Relaxed structures: Im-3m Mo(110) on Pnma SrRuO3(100)

6 cells of Mo(110) on 1 of SrRuO3(100), with [1-1-1] along [001]; the film is strained by +2.1% and +1.8% in the plane and −1.4% along its normal. The learned potential PET-MAD placed the film on the substrate, for up to three pairs of terminations. DFT then relaxed up to 6 Å on each side of the interface, with the rest of the substrate held and the rest of the film rigid, and the same atoms of each slab alone.

The interface (36 Mo, 30 O, 10 Ru and 10 Sr atoms), relaxed in r2SCAN+rVV10:
86
Lattice="5.5681 0 0 0 7.8481 0 0 0 40.32" pbc="T T F"
O 1.23 4.149 7.277
O 1.23 7.623 7.277
Sr 5.55 1.962 8.375
Ru 2.784 0 8.499
O 2.476 1.962 8.519
Ru 2.784 3.924 8.499
O 3.092 5.886 8.478
Sr 0.018 5.886 8.622
O 4.338 0.225 9.72
O 4.338 3.699 9.72
O 1.554 4.149 10.043
O 1.554 7.623 10.043
Sr 2.802 1.962 11.141
O 5.261 5.886 11.244
Ru 0 0 11.264
O 0.307 1.962 11.284
Ru 0 3.924 11.264
Sr 2.766 5.886 11.388
O 4.014 0.225 12.485
O 4.014 3.699 12.485
O 1.23 4.149 12.809
O 1.23 7.623 12.809
Sr 5.55 1.962 13.906
Ru 2.784 0 14.03
Ru 2.784 3.924 14.03
O 3.092 5.886 14.01
O 2.476 1.962 14.05
Sr 0.018 5.886 14.154
O 4.381 0.203 15.203
O 4.361 3.711 15.232
O 1.571 4.15 15.594
O 1.579 7.626 15.578
Sr 2.801 1.948 16.655
O 0.306 1.959 16.706
Ru 5.56 0.008 16.771
Ru 5.558 3.912 16.78
O 5.294 5.883 16.79
Sr 2.747 5.896 16.966
O 4.053 0.213 17.953
O 3.993 3.68 18.015
O 1.17 4.036 18.45
O 1.229 7.741 18.425
Sr 5.458 1.944 19.172
Sr 5.422 5.912 19.302
O 2.994 5.876 19.449
Ru 2.688 3.925 19.77
Ru 2.611 7.754 19.955
O 2.33 1.924 20.108
O 4.462 0.19 20.768
O 4.464 3.482 20.947
Mo 1.929 1.581 22.006
Mo 3.007 4.268 22.24
Mo 4.976 1.67 22.26
Mo 0.328 4.286 22.267
Mo 1.206 6.825 22.297
Mo 3.855 6.864 22.268
Mo 0.265 0.3 24.384
Mo 3.046 0.323 24.361
Mo 3.945 2.912 24.37
Mo 1.193 2.954 24.376
Mo 4.873 5.527 24.413
Mo 2.099 5.561 24.433
Mo 2.103 1.625 26.577
Mo 4.884 1.628 26.575
Mo 0.239 4.229 26.575
Mo 3.026 4.234 26.596
Mo 1.184 6.864 26.58
Mo 3.971 6.857 26.584
Mo 0.251 0.311 28.768
Mo 3.035 0.311 28.768
Mo 1.179 2.927 28.768
Mo 3.963 2.927 28.768
Mo 2.107 5.543 28.768
Mo 4.891 5.543 28.768
Mo 2.111 1.618 30.974
Mo 4.895 1.618 30.974
Mo 0.255 4.234 30.974
Mo 3.039 4.234 30.974
Mo 1.183 6.85 30.974
Mo 3.967 6.85 30.974
Mo 0.254 0.31 33.041
Mo 3.038 0.31 33.041
Mo 1.182 2.926 33.041
Mo 3.966 2.926 33.041
Mo 2.11 5.542 33.041
Mo 4.894 5.542 33.041

The slab of Pnma SrRuO3(100) alone (30 O, 10 Ru and 10 Sr atoms), relaxed in r2SCAN+rVV10:
50
Lattice="5.5681 0 0 0 7.8481 0 0 0 26.88" pbc="T T F"
O 1.23 4.149 6.687
O 1.23 7.623 6.687
Sr 5.55 1.962 7.785
Ru 2.784 0 7.909
O 2.476 1.962 7.929
Ru 2.784 3.924 7.909
O 3.092 5.886 7.888
Sr 0.018 5.886 8.032
O 4.338 0.225 9.13
O 4.338 3.699 9.13
O 1.554 4.149 9.453
O 1.554 7.623 9.453
Sr 2.802 1.962 10.551
Ru 0 0 10.674
O 0.307 1.962 10.694
Ru 0 3.924 10.674
O 5.261 5.886 10.654
Sr 2.766 5.886 10.798
O 4.014 0.225 11.895
O 4.014 3.699 11.895
O 1.23 4.149 12.219
O 1.23 7.623 12.219
Sr 5.55 1.962 13.316
Ru 2.784 0 13.44
Ru 2.784 3.924 13.44
O 3.092 5.886 13.42
O 2.476 1.962 13.46
Sr 0.018 5.886 13.564
O 4.343 0.222 14.606
O 4.343 3.703 14.606
O 1.55 4.131 15.001
O 1.55 7.641 15.001
Sr 2.733 1.962 16.105
O 5.234 5.886 16.146
Ru 5.516 0.003 16.198
O 0.229 1.962 16.204
Ru 5.516 3.921 16.198
Sr 2.668 5.886 16.42
O 3.97 0.155 17.316
O 3.97 3.769 17.316
O 1.071 4.111 17.829
O 1.071 7.662 17.829
Sr 5.397 1.962 18.868
O 2.384 1.962 18.966
O 2.751 5.886 19.017
Ru 2.732 0.027 19.068
Ru 2.732 3.897 19.068
Sr 5.339 5.886 19.105
O 4.252 0.1 20.075
O 4.253 3.824 20.075

The strained slab of Im-3m Mo(110) alone (36 Mo atoms), relaxed in r2SCAN+rVV10:
36
Lattice="5.5681 0 0 0 7.8481 0 0 0 24" pbc="T T F"
Mo 2.089 1.612 6.623
Mo 4.873 1.612 6.623
Mo 0.233 4.228 6.623
Mo 3.017 4.228 6.623
Mo 1.161 6.844 6.623
Mo 3.945 6.844 6.623
Mo 0.232 0.305 8.682
Mo 3.016 0.305 8.682
Mo 1.16 2.921 8.682
Mo 3.944 2.921 8.682
Mo 2.088 5.537 8.682
Mo 4.872 5.537 8.682
Mo 2.088 1.613 10.893
Mo 4.872 1.613 10.893
Mo 0.232 4.229 10.893
Mo 3.016 4.229 10.893
Mo 1.16 6.846 10.893
Mo 3.944 6.846 10.893
Mo 0.23 0.306 13.084
Mo 3.014 0.306 13.084
Mo 1.159 2.922 13.084
Mo 3.942 2.922 13.084
Mo 2.087 5.538 13.084
Mo 4.87 5.538 13.084
Mo 2.091 1.613 15.29
Mo 4.874 1.613 15.29
Mo 0.234 4.229 15.29
Mo 3.018 4.229 15.29
Mo 1.163 6.845 15.29
Mo 3.946 6.845 15.29
Mo 0.234 0.305 17.357
Mo 3.018 0.305 17.357
Mo 1.162 2.921 17.357
Mo 3.946 2.921 17.357
Mo 2.09 5.537 17.357
Mo 4.874 5.537 17.357

The interface (36 Mo, 30 O, 10 Ru and 10 Sr atoms), relaxed in r2SCAN+rVV10:
86
Lattice="5.5681 0 0 0 7.8481 0 0 0 40.32" pbc="T T F"
O 4.014 0.225 7.062
O 1.23 4.149 7.386
Sr 5.55 1.962 8.483
Ru 2.784 0 8.607
O 2.476 1.962 8.627
Ru 2.784 3.924 8.607
O 3.092 5.886 8.586
Sr 0.018 5.886 8.73
O 4.338 0.225 9.828
O 4.338 3.699 9.828
O 1.554 4.149 10.151
O 1.554 7.623 10.151
Sr 2.802 1.962 11.249
Ru 0 0 11.372
O 0.307 1.962 11.393
Ru 0 3.924 11.372
O 5.261 5.886 11.352
Sr 2.766 5.886 11.496
O 4.014 0.225 12.594
O 4.014 3.699 12.594
O 1.23 4.149 12.917
O 1.23 7.623 12.917
Sr 5.55 1.962 14.015
Ru 2.784 0 14.138
Ru 2.784 3.924 14.138
O 3.092 5.886 14.118
O 2.476 1.962 14.158
Sr 0.018 5.886 14.262
O 4.258 0.25 15.441
O 4.355 3.713 15.372
O 1.496 7.626 15.612
O 1.596 4.15 15.693
O 5.275 5.928 16.828
Ru 0.042 0.029 16.913
O 0.286 2 16.904
Sr 2.845 1.97 16.86
Ru 0.024 3.971 16.908
Sr 2.777 5.934 17.02
O 4.118 3.916 18.214
O 1.375 7.613 18.286
O 4.165 0.103 18.417
O 1.286 4.308 18.464
Sr 5.526 2.006 19.34
O 2.431 2.024 19.377
Sr 5.44 6.002 19.406
Ru 2.629 3.861 19.88
Ru 2.769 0.208 20.046
O 3.037 5.992 20.353
O 0.919 0.144 20.958
O 4.181 3.175 21.132
Mo 3.492 6.621 22.194
Mo 4.224 1.399 22.347
Mo 2.469 3.974 22.34
Mo 1.667 1.348 22.405
Mo 5.396 4.076 22.479
Mo 0.524 6.633 22.513
Mo 2.524 0.119 24.534
Mo 5.263 0.106 24.541
Mo 0.663 2.737 24.53
Mo 3.462 2.727 24.558
Mo 4.351 5.321 24.564
Mo 1.646 5.381 24.552
Mo 1.585 1.431 26.729
Mo 4.374 1.44 26.736
Mo 2.506 4.047 26.746
Mo 5.317 4.057 26.73
Mo 0.673 6.673 26.733
Mo 3.46 6.668 26.746
Mo 2.521 0.128 28.924
Mo 5.305 0.128 28.924
Mo 0.665 2.744 28.924
Mo 3.449 2.744 28.924
Mo 1.593 5.361 28.924
Mo 4.377 5.361 28.924
Mo 1.597 1.435 31.129
Mo 4.381 1.435 31.129
Mo 2.525 4.051 31.129
Mo 5.309 4.051 31.129
Mo 0.669 6.667 31.129
Mo 3.453 6.667 31.129
Mo 2.524 0.128 33.197
Mo 5.308 0.128 33.197
Mo 0.668 2.744 33.197
Mo 3.452 2.744 33.197
Mo 1.596 5.36 33.197
Mo 4.38 5.36 33.197

The slab of Pnma SrRuO3(100) alone (30 O, 10 Ru and 10 Sr atoms), relaxed in r2SCAN+rVV10:
50
Lattice="5.5681 0 0 0 7.8481 0 0 0 28" pbc="T T F"
O 4.014 0.225 6.924
O 1.23 4.149 7.247
Sr 5.55 1.962 8.345
O 3.092 5.886 8.448
Ru 2.784 0 8.468
O 2.476 1.962 8.489
Ru 2.784 3.924 8.468
Sr 0.018 5.886 8.592
O 4.338 0.225 9.69
O 4.338 3.699 9.69
O 1.554 4.149 10.013
O 1.554 7.623 10.013
Sr 2.802 1.962 11.111
Ru 0 0 11.234
Ru 0 3.924 11.234
O 5.261 5.886 11.214
O 0.307 1.962 11.254
Sr 2.766 5.886 11.358
O 4.014 0.225 12.455
O 4.014 3.699 12.455
O 1.23 4.149 12.779
O 1.23 7.623 12.779
Sr 5.55 1.962 13.876
Ru 2.784 0 14
O 2.476 1.962 14.02
Ru 2.784 3.924 14
O 3.092 5.886 13.98
Sr 0.018 5.886 14.124
O 4.389 3.727 15.176
O 4.221 0.236 15.313
O 1.459 7.619 15.438
O 1.608 4.132 15.569
Sr 2.807 1.928 16.749
O 5.309 5.911 16.746
Ru 0.005 0.024 16.765
O 0.263 1.989 16.792
Ru 0.013 3.942 16.756
Sr 2.777 5.914 16.89
O 4.01 3.819 17.868
O 1.432 7.732 18.034
O 4.258 0.166 18.296
O 1.185 4.13 18.402
Sr 0.02 2.027 19.491
O 2.614 2.03 19.55
Ru 2.881 3.977 19.608
O 2.937 5.954 19.606
Sr 5.531 5.984 19.565
Ru 2.661 0.063 19.656
O 4.414 3.91 20.605
O 1.168 0.024 20.706

The interface (36 Mo, 30 O, 10 Ru and 10 Sr atoms), relaxed in r2SCAN+rVV10:
86
Lattice="5.5681 0 0 0 7.8481 0 0 0 40.32" pbc="T T F"
Sr 0.018 5.886 6.787
O 4.338 0.225 7.885
O 4.338 3.699 7.885
O 1.554 4.149 8.208
O 1.554 7.623 8.208
Sr 2.802 1.962 9.306
Ru 0 0 9.43
O 0.307 1.962 9.45
Ru 0 3.924 9.43
O 5.261 5.886 9.409
Sr 2.766 5.886 9.553
O 4.014 0.225 10.651
O 4.014 3.699 10.651
O 1.23 4.149 10.974
O 1.23 7.623 10.974
Sr 5.55 1.962 12.072
Ru 2.784 0 12.195
O 2.476 1.962 12.215
Ru 2.784 3.924 12.195
O 3.092 5.886 12.175
Sr 0.018 5.886 12.319
O 4.338 0.225 13.416
O 4.338 3.699 13.416
O 1.554 4.149 13.74
O 1.554 7.623 13.74
Sr 2.802 1.962 14.837
O 5.261 5.886 14.941
Ru 0 0 14.961
O 0.307 1.962 14.981
Ru 0 3.924 14.961
Sr 2.766 5.886 15.085
O 4.007 0.142 16.194
O 4.025 3.811 16.212
O 1.228 4.156 16.465
O 1.212 7.634 16.495
O 2.562 1.999 17.586
Sr 5.566 2.009 17.628
Sr 5.479 5.855 17.637
O 2.935 5.912 17.74
Ru 2.731 3.996 17.806
Ru 2.741 7.844 17.772
O 4.322 0.246 18.963
O 4.26 3.782 18.988
O 1.402 0.119 19.235
O 1.349 3.878 19.231
Sr 2.826 1.987 20.026
Ru 5.471 7.268 20.401
Ru 5.429 4.684 20.562
O 3.906 6.022 20.829
O 5.205 2.502 21.432
Mo 5.563 0.772 22.498
Mo 1.82 5.989 22.534
Mo 3.758 3.423 22.703
Mo 1.028 3.485 22.658
Mo 4.626 6.071 22.656
Mo 2.692 0.75 22.881
Mo 1.84 2.112 24.822
Mo 4.648 2.141 24.829
Mo 0.033 4.731 24.811
Mo 2.8 4.771 24.817
Mo 0.892 7.318 24.795
Mo 3.716 7.362 24.82
Mo 0.002 0.813 27.009
Mo 2.776 0.821 27.003
Mo 0.927 3.447 27.014
Mo 3.712 3.437 27
Mo 1.861 6.05 26.996
Mo 4.64 6.056 27.024
Mo 1.855 2.128 29.193
Mo 4.639 2.128 29.193
Mo 2.783 4.745 29.193
Mo 5.567 4.745 29.193
Mo 0.927 7.361 29.193
Mo 3.711 7.361 29.193
Mo 0.003 0.819 31.399
Mo 2.787 0.819 31.399
Mo 0.931 3.435 31.399
Mo 3.715 3.435 31.399
Mo 1.859 6.051 31.399
Mo 4.643 6.051 31.399
Mo 1.858 2.128 33.467
Mo 4.642 2.128 33.467
Mo 0.002 4.744 33.467
Mo 2.786 4.744 33.467
Mo 0.93 7.36 33.467
Mo 3.714 7.36 33.467

The slab of Pnma SrRuO3(100) alone (30 O, 10 Ru and 10 Sr atoms), relaxed in r2SCAN+rVV10:
50
Lattice="5.5681 0 0 0 7.8481 0 0 0 26.88" pbc="T T F"
Sr 0.018 5.886 6.577
O 4.338 0.225 7.675
O 4.338 3.699 7.675
O 1.554 4.149 7.998
O 1.554 7.623 7.998
Sr 2.802 1.962 9.096
Ru 0 0 9.22
O 0.307 1.962 9.24
Ru 0 3.924 9.22
O 5.261 5.886 9.199
Sr 2.766 5.886 9.343
O 4.014 0.225 10.441
O 4.014 3.699 10.441
O 1.23 4.149 10.764
O 1.23 7.623 10.764
Sr 5.55 1.962 11.862
Ru 2.784 0 11.985
O 2.476 1.962 12.005
Ru 2.784 3.924 11.985
O 3.092 5.886 11.965
Sr 0.018 5.886 12.109
O 4.338 0.225 13.206
O 4.338 3.699 13.206
O 1.554 4.149 13.53
O 1.554 7.623 13.53
Sr 2.802 1.962 14.627
O 5.261 5.886 14.731
Ru 0 0 14.751
O 0.307 1.962 14.771
Ru 0 3.924 14.751
Sr 2.766 5.886 14.874
O 4.018 0.235 15.967
O 4.019 3.689 15.969
O 1.197 4.148 16.321
O 1.196 7.625 16.322
Sr 5.545 1.962 17.349
O 3.091 5.886 17.439
O 2.49 1.962 17.518
Ru 2.799 3.944 17.543
Ru 2.799 7.827 17.543
Sr 0.03 5.886 17.686
O 4.281 0.268 18.785
O 4.28 3.655 18.785
O 1.632 4.055 19.11
O 1.635 7.718 19.112
Sr 2.782 1.962 19.985
Ru 0.036 3.976 20.239
Ru 0.037 7.795 20.238
O 5.319 5.886 20.398
O 0.209 1.962 20.544
